Relaxed structures from a DFT study of an O vacancy near the interface of HfO2/SiO2 on Si0.5Ge0.5(001) strained to Si

They can include metastable forms and reference structures, such as a clean host or a free molecule. Learned potentials proposed many of the starting structures, and made any amorphous part.

A periodic cell (Ge40H4Hf33O129Si82), relaxed in r2SCAN:
288
Lattice="10.8885 0 0 0 10.8885 0 1.0953 -0.3708 38.3968" pbc="T T T"
O 2.796 2.787 0.023
O 8.254 8.17 0.053
Si 9.433 9.286 0.133
Si 4.005 3.875 0.167
Si 1.938 7.069 0.243
Si 1.559 1.76 0.28
Si 7.179 6.989 0.34
Si 3.986 9.467 0.251
Si 7.455 1.827 0.435
Si 9.076 3.645 0.451
Si 0.159 8.121 1.448
Si 2.785 0.122 1.523
Ge 5.557 8.243 1.537
Si 8.445 0.066 1.582
Si 5.606 2.764 1.554
Si 2.992 5.513 1.589
Ge 10.916 2.818 1.688
Si 8.262 5.441 1.695
Si 4.199 1.418 2.937
Ge 1.477 9.55 2.904
Ge 1.498 4.234 2.992
Si 9.705 6.827 2.959
Ge 6.962 9.635 2.953
Ge 9.691 1.359 3.136
Ge 6.869 4.127 3.078
Ge 4.261 6.879 3.052
Si 2.856 2.787 4.332
Si 8.324 8.211 4.32
Si 5.527 0.061 4.367
Si 8.291 2.781 4.447
Si 11 5.53 4.432
Si 2.86 8.266 4.382
Ge 0.195 -0.011 4.481
Ge 5.575 5.522 4.521
Ge 6.9 1.411 5.794
Ge 1.546 1.459 5.836
Ge 4.12 4.139 5.832
Si 9.651 4.153 5.824
Ge 1.498 6.899 5.791
Si 4.202 9.604 5.806
Ge 9.602 9.551 5.824
Ge 6.998 6.924 5.854
Si 2.882 0.076 7.234
Si 8.28 0.083 7.203
Ge 5.532 2.786 7.235
Si 10.984 2.787 7.219
Si 8.324 5.511 7.241
Si 2.827 5.556 7.226
Si 5.544 8.252 7.221
Ge 10.999 8.218 7.258
Si 9.616 1.428 8.604
Ge 1.47 4.179 8.608
Ge 6.919 4.173 8.643
Si 4.191 6.88 8.613
Ge 6.937 9.616 8.616
Ge 4.168 1.447 8.701
Ge 9.615 6.879 8.707
Ge 1.485 9.632 8.651
Si 10.918 0.067 10.019
Si 8.268 2.762 10.017
Si 5.508 5.521 10.026
Si 2.865 8.239 10.013
Ge 5.6 0.094 10.088
Si 2.824 2.879 10.064
Ge 11 5.499 10.109
Si 8.275 8.302 10.084
Ge 1.398 1.472 11.346
Ge 6.877 6.9 11.406
Ge 9.543 4.128 11.467
Si 4.198 4.197 11.487
Ge 1.504 6.931 11.472
Ge 4.206 9.591 11.45
Si 9.593 9.66 11.518
Ge 6.963 1.464 11.557
Si 2.827 0.17 12.68
Si 8.214 5.563 12.817
Si 10.966 8.282 12.837
Ge 10.875 2.711 12.884
Si 5.531 2.829 12.903
Si 2.873 5.581 12.876
Ge 5.578 8.242 12.947
Si 8.261 0.074 13.041
Ge 1.461 4.152 14.11
Ge 1.49 9.729 14.078
Si 4.163 1.388 14.178
Si 9.599 6.899 14.174
Ge 6.851 4.26 14.298
Ge 4.112 6.961 14.418
Ge 6.941 9.581 14.527
Ge 9.523 1.442 14.56
Si 2.591 2.579 15.431
Si 10.814 5.349 15.407
Si 3.17 8.882 15.527
Si 4.964 10.516 15.545
Si 0.445 0.304 15.602
Si 5.743 5.844 15.704
Si 8.449 3.279 15.751
Si 8.178 7.877 15.804
O 1.517 1.475 15.995
O 9.698 4.302 16.063
O 6.957 6.849 16.163
H 0.681 6.064 16.461
O 3.13 3.328 16.769
H 5.183 0.108 16.941
O 2.44 8.716 17.012
O 11.158 10.342 16.992
O 5.068 5.348 17.104
O 7.639 3.087 17.172
O 8.958 8.079 17.25
Si 1.29 9.454 17.907
O 0.985 3.913 18.238
Si 2.559 3.484 18.274
O 10.08 5.941 18.375
Si 9.833 7.536 18.515
Si 4.536 5.819 18.586
O 11.249 8.321 18.6
Si 7.795 3.177 18.786
O 2.821 2.081 19.025
Si 10.602 4.542 19.024
O 3.421 4.676 18.97
O 2.063 10.38 18.982
O 9.364 3.476 19.079
O 7.337 1.752 19.398
O 6.872 4.371 19.471
Si 2.201 0.85 19.869
O 9.032 7.765 19.928
O 0.691 1.333 20.229
O 6.782 10.121 20.267
Si 7.577 0.638 20.56
O 10.999 4.812 20.554
O 9.197 0.4 20.653
Si 6.663 4.856 21.037
O 3.067 0.563 21.192
Si 10.488 1.053 21.358
O 6.528 6.454 21.41
Hf 6.106 8.682 21.449
Si 9.289 7.946 21.519
O 5.369 4.054 21.637
O 8.005 4.44 21.825
O 3.352 5.678 21.944
O 10.409 8.957 21.902
O 7.166 1.213 21.998
Hf 10.002 4.449 22.173
O 4.284 8.135 22.152
O 10.186 2.417 22.251
O 9.505 6.538 22.345
O 7.89 8.405 22.305
O 1.665 7.672 22.382
O 2.959 3.08 22.474
Si 4.009 4.292 22.46
O 11.121 0.247 22.623
Si 3.112 7.112 22.63
O 5.603 10.119 22.829
Hf 3.253 0.991 23.12
Hf 0.811 9.188 23.399
O 11.492 4.832 23.479
Hf 7.695 6.433 23.482
O 2.72 9.89 23.556
Hf 6.687 0.737 23.847
O 5.028 1.866 23.879
O 1.698 1.774 24.05
O 3.983 4.523 24.125
O 6.595 4.876 24.127
O 5.992 7.442 24.208
Hf 10.553 1.476 24.286
O 8.527 1.848 24.331
O 9.036 4.752 24.272
O 3.435 7.128 24.305
Hf 4.585 9.06 24.336
Hf 1.989 3.778 24.517
O 11.565 7.774 24.925
O 8.76 7.296 25.018
O 10.78 10.53 25.032
Hf 10.527 5.985 25.053
O 6.266 10.038 25.211
Hf 7.641 3.503 25.3
Hf 5.167 5.837 25.275
O 3.767 0.332 25.351
O 11.113 3.029 25.568
O 1.479 5.429 25.812
O 6.686 1.576 25.851
Hf 4.654 2.126 26.034
O 2.837 2.968 26.226
O 5.712 3.938 26.235
Hf 2.27 7.267 26.294
O 3.817 8.721 26.258
O 6.765 6.23 26.633
O 3.87 5.969 26.793
O 8.691 9.697 26.771
O 9.874 5.956 26.916
Hf 8.377 7.513 27.038
O 1.378 9.062 27.149
Hf 10.609 10.353 27.089
Hf 6.911 10.577 27.061
O 1.542 0.723 27.158
O 8.096 3.696 27.202
Hf 3.11 10.412 27.159
O 10.005 1.392 27.32
Hf 1.031 2.662 27.474
O 4.787 0.814 27.651
O 6.59 8.762 27.873
Hf 6.594 4.849 28.18
O 10.065 7.91 28.3
O 2.058 6.87 28.366
O 7.353 1.066 28.501
O 10.47 3.866 28.507
O 2.324 3.747 28.63
Hf 8.964 2.435 28.677
O 4.993 3.603 28.748
Hf 3.469 5.426 28.789
O 8.105 6.125 28.834
Hf 10.033 5.814 29.052
O 2.864 9.67 29.145
O 5.313 6.331 29.154
O 10.71 10.292 29.171
Hf 0.925 8.464 29.269
Hf 5.681 1.816 29.518
O 1.004 1.826 29.652
O 7.384 3.412 29.702
Hf 5.843 8.274 29.695
O 5.486 10.445 29.978
O 3.805 1.466 30.202
O 11.148 6.903 30.411
Hf 2.435 2.933 30.512
O 9.362 1.837 30.578
O 2.988 5.079 30.681
O 7.455 8.166 30.68
Hf 3.669 10.317 30.809
Hf 10.977 0.449 30.888
O 9.609 4.635 31.039
O 4.473 8.428 31.191
O 1.013 9.326 31.182
O 5.921 2.475 31.552
Hf 8.003 3.212 31.694
O 2.018 0.832 31.909
O 1.127 3.664 31.955
Si 7.785 8.368 32.248
Si 10.648 4.479 32.258
O 3.571 3.352 32.379
O 7.142 4.891 32.386
Hf 11.238 7.845 32.448
O 9.246 7.803 32.506
O 9.956 0.053 32.585
O 2.462 7.189 32.568
O 7.54 9.914 32.632
Si 4.902 2.578 32.83
Hf 2.587 5.16 32.764
O 7.885 1.673 32.925
O 11.306 5.79 32.922
O 3.286 9.815 33.001
O 6.571 7.555 33.062
Si 8.484 0.214 33.233
O 4.33 1.099 33.215
O 4.787 5.916 33.244
Si 2.82 0.452 33.299
Hf 4.126 7.929 33.262
O 9.825 3.567 33.36
Si 6.438 5.903 33.397
O 5.488 3.31 34.168
O 11.243 8.702 34.241
O 1.984 0.757 34.614
O 2.498 5.187 34.73
O 7.236 5.809 34.818
O 8.322 0.055 34.861
Si 10.031 3.421 35.024
O 3.48 7.598 35.121
O 11.552 2.862 35.376
O 3.528 2.52 35.648
O 8.827 2.505 35.554
O 9.694 4.903 35.563
O 9.304 7.452 35.558
Si 1.998 1.932 35.745
Si 5.152 2.787 35.695
Si 2.495 6.444 35.748
Si 10.8 8.128 35.677
O 6.238 1.559 35.821
Si 8.538 6.04 35.776
Si 7.851 1.236 35.862
O 11.875 6.973 36.034
O 10.84 9.201 36.933
O 5.465 3.778 36.957
O 1.885 1.247 37.211
O 2.905 5.893 37.227
O 7.923 5.959 37.28
O 8.168 0.795 37.375
H 5.683 9.658 37.408
H 10.649 3.686 37.513
O 3.952 7.987 38.223

A periodic cell (Ge40H4Hf33O129Si82), relaxed in HSE06:
288
Lattice="10.8885 0 0 0 10.8885 0 1.0953 -0.3708 38.3968" pbc="T T T"
O 2.848 2.717 0.028
O 8.313 8.102 0.077
Si 4.031 3.83 0.178
Si 1.969 7.035 0.245
Si 9.462 9.246 0.155
Si 4.034 9.416 0.244
Si 1.597 1.71 0.28
Si 7.477 1.783 0.443
Si 7.212 6.948 0.357
Si 9.107 3.587 0.458
Si 0.202 8.079 1.448
Si 2.831 0.068 1.509
Ge 5.597 8.198 1.545
Si 8.47 0.016 1.579
Si 5.64 2.721 1.558
Si 3.018 5.463 1.58
Ge 0.067 2.765 1.685
Si 8.303 5.387 1.69
Si 4.249 1.353 2.923
Si 9.76 6.762 2.943
Ge 1.538 9.488 2.894
Ge 1.546 4.171 2.983
Ge 4.311 6.809 3.04
Ge 7.011 9.575 2.954
Ge 9.744 1.288 3.12
Ge 6.925 4.064 3.072
Si 2.91 2.717 4.31
Si 8.383 8.14 4.299
Si 5.577 -0.003 4.354
Si 8.352 2.71 4.426
Si 0.163 5.462 4.415
Si 2.918 8.197 4.365
Ge 5.63 5.453 4.507
Ge 0.253 10.807 4.461
Ge 6.97 1.332 5.768
Ge 1.611 1.381 5.811
Ge 4.184 4.057 5.808
Si 9.716 4.071 5.798
Ge 1.564 6.818 5.766
Ge 7.066 6.847 5.832
Si 4.268 9.525 5.784
Ge 9.67 9.47 5.799
Si 2.95 -0.008 7.202
Si 8.351 0 7.172
Ge 5.603 2.701 7.2
Si 11.053 2.705 7.188
Si 8.394 5.424 7.207
Si 2.901 5.476 7.196
Ge 11.068 8.132 7.225
Si 5.613 8.17 7.192
Si 9.696 1.335 8.567
Ge 1.559 4.082 8.566
Ge 6.992 4.085 8.603
Si 4.271 6.792 8.583
Ge 1.565 9.534 8.611
Ge 7.019 9.52 8.579
Ge 4.257 1.347 8.66
Ge 9.696 6.777 8.667
Ge 5.677 -0.019 10.05
Si 11 -0.038 9.969
Si 8.342 2.668 9.963
Si 2.926 2.784 10.01
Si 5.589 5.429 9.989
Si 2.95 8.15 9.979
Si 8.355 8.192 10.034
Ge 11.103 5.408 10.057
Ge 1.526 1.345 11.264
Ge 9.644 4.031 11.385
Si 4.289 4.098 11.444
Ge 1.603 6.832 11.435
Ge 6.96 6.801 11.371
Ge 4.299 9.475 11.436
Ge 7.042 1.356 11.495
Si 9.687 9.529 11.454
Si 2.927 0.065 12.655
Ge 11 2.592 12.744
Si 8.34 5.471 12.742
Si 5.617 2.716 12.844
Si 2.982 5.488 12.839
Si 11.062 8.171 12.8
Si 8.339 -0.071 12.933
Ge 5.653 8.109 12.944
Ge 1.534 4.046 13.998
Ge 1.621 9.582 14.049
Si 9.693 6.799 14.143
Si 4.249 1.3 14.155
Ge 7.009 4.123 14.177
Ge 9.698 1.26 14.347
Ge 4.21 6.809 14.456
Ge 7.027 9.485 14.471
Si 10.885 5.196 15.333
Si 2.634 2.499 15.359
Si 0.554 0.169 15.534
Si 8.632 3.016 15.514
Si 3.278 8.768 15.544
Si 5.061 10.419 15.506
Si 5.93 5.665 15.625
Si 8.264 7.802 15.755
O 1.576 1.381 15.901
O 9.792 4.102 15.943
O 7.063 6.749 16.072
H 0.751 5.843 16.425
O 3.078 3.303 16.697
H 5.305 0.006 16.898
O 7.888 2.464 16.859
O 5.451 5.009 17.021
O 2.53 8.689 17.029
O 11.242 10.27 16.956
O 8.977 8.03 17.225
Si 1.323 9.36 17.901
Si 2.692 3.327 18.266
O 10.117 5.892 18.309
Si 7.703 2.946 18.407
O 1.172 3.972 18.436
Si 5.619 4.335 18.476
Si 9.839 7.473 18.493
O 11.267 8.223 18.543
O 2.689 1.825 18.837
O 9.224 3.506 18.804
O 4.055 3.985 18.916
Si 10.564 4.468 18.964
O 1.985 10.216 19.099
O 7.313 1.673 19.329
O 6.105 5.421 19.59
Si 2.095 0.751 19.866
O 9.043 7.731 19.914
O 0.606 1.292 20.237
O 6.669 10.157 20.291
O 10.76 4.716 20.536
Si 7.508 0.649 20.561
O 9.115 0.386 20.674
O 2.973 0.628 21.208
Si 6.43 5.186 21.155
Si 10.388 1.077 21.365
O 7.86 4.549 21.506
Si 9.236 8.003 21.506
Hf 6.028 8.847 21.604
O 5.306 4.186 21.787
O 6.394 6.688 21.783
O 10.399 8.97 21.866
O 7.098 1.253 21.99
O 3.286 5.797 21.99
O 10.061 2.452 22.231
Hf 9.771 4.496 22.161
O 4.186 8.271 22.201
O 7.887 8.581 22.319
O 9.362 6.609 22.381
O 2.879 3.188 22.52
Si 3.914 4.41 22.536
O 1.59 7.74 22.459
O 10.983 0.29 22.654
Si 3.05 7.228 22.687
O 5.447 10.293 22.903
Hf 3.172 1.073 23.121
Hf 0.714 9.263 23.425
O 11.321 4.852 23.481
Hf 7.611 6.662 23.622
O 2.605 9.994 23.599
Hf 6.606 0.879 23.87
O 4.926 1.98 23.918
O 1.593 1.842 24.026
O 6.503 5.05 24.149
O 3.863 4.649 24.185
Hf 10.453 1.565 24.276
O 8.428 2.015 24.339
O 8.892 4.896 24.274
O 5.914 7.64 24.349
O 3.377 7.252 24.36
Hf 4.469 9.222 24.439
Hf 1.87 3.855 24.506
O 11.488 7.86 24.965
Hf 10.452 6.067 25.056
O 8.744 7.463 25.097
O 10.668 10.634 25.058
O 6.239 10.18 25.226
Hf 7.53 3.644 25.337
Hf 5.077 5.959 25.313
O 3.734 0.366 25.381
O 11.034 3.092 25.583
O 1.401 5.515 25.788
O 6.605 1.703 25.869
Hf 4.572 2.22 26.047
O 2.742 3.027 26.213
O 5.615 4.041 26.25
Hf 2.183 7.347 26.325
O 3.737 8.804 26.34
O 6.722 6.297 26.658
O 3.783 6.061 26.827
O 8.633 9.79 26.844
O 9.811 6.027 26.93
Hf 6.847 -0.224 27.087
Hf 8.325 7.605 27.103
Hf 10.553 10.45 27.109
O 1.484 0.796 27.178
O 8.014 3.779 27.234
O 1.306 9.142 27.191
Hf 3.045 10.494 27.229
O 9.957 1.479 27.366
Hf 0.962 2.733 27.483
O 4.723 0.905 27.67
O 6.535 8.839 27.889
Hf 6.536 4.937 28.219
O 9.998 7.957 28.348
O 1.97 6.926 28.386
O 7.291 1.157 28.514
O 10.413 3.937 28.524
O 2.27 3.806 28.638
Hf 8.9 2.52 28.704
O 4.939 3.684 28.777
Hf 3.399 5.494 28.808
O 8.049 6.194 28.869
Hf 9.981 5.881 29.071
O 5.242 6.409 29.169
O 2.799 9.738 29.191
O 10.653 10.35 29.191
Hf 0.857 8.53 29.299
Hf 5.627 1.898 29.532
O 0.953 1.889 29.679
O 7.325 3.485 29.735
Hf 5.799 8.346 29.717
O 5.435 10.497 29.973
O 3.761 1.524 30.22
O 11.094 6.954 30.434
Hf 2.39 2.99 30.521
O 9.299 1.89 30.59
O 2.93 5.123 30.694
O 7.407 8.222 30.703
Hf 3.638 10.38 30.842
Hf 10.924 0.504 30.904
O 9.572 4.663 31.082
O 4.441 8.494 31.216
O 0.932 9.373 31.207
O 5.884 2.511 31.572
Hf 7.961 3.255 31.724
O 1.977 0.86 31.922
O 1.099 3.704 31.979
Si 10.617 4.506 32.292
Si 7.746 8.419 32.267
O 3.543 3.403 32.382
O 7.108 4.933 32.419
O 9.205 7.859 32.523
Hf 11.193 7.879 32.469
O 9.911 0.108 32.595
O 2.431 7.228 32.584
O 7.498 9.964 32.641
Si 4.859 2.613 32.84
Hf 2.55 5.202 32.777
O 11.275 5.824 32.936
O 7.848 1.717 32.953
O 3.248 9.853 33.017
O 6.543 7.602 33.087
Si 8.444 0.258 33.245
O 4.279 1.134 33.203
Si 2.774 0.485 33.31
O 4.767 5.967 33.268
Hf 4.091 7.966 33.285
O 9.819 3.586 33.399
Si 6.414 5.953 33.424
O 5.451 3.319 34.184
O 11.213 8.714 34.269
O 1.949 0.783 34.627
O 2.477 5.215 34.736
O 7.218 5.852 34.839
O 8.298 0.071 34.867
Si 10.022 3.429 35.059
O 3.456 7.625 35.141
O 11.542 2.874 35.417
O 8.826 2.502 35.583
O 9.669 4.906 35.592
O 9.296 7.454 35.587
O 3.514 2.523 35.666
Si 5.137 2.785 35.709
Si 10.789 8.131 35.703
O 6.229 1.565 35.826
Si 1.986 1.939 35.772
Si 8.522 6.05 35.799
Si 2.484 6.46 35.761
Si 7.84 1.242 35.878
O 11.867 6.983 36.054
O 5.466 3.765 36.972
O 10.84 9.195 36.96
O 1.903 1.223 37.221
O 2.902 5.885 37.223
O 7.912 5.952 37.299
O 8.156 0.782 37.382
H 5.735 9.594 37.399
H 10.667 3.627 37.517
O 4.002 7.936 38.231
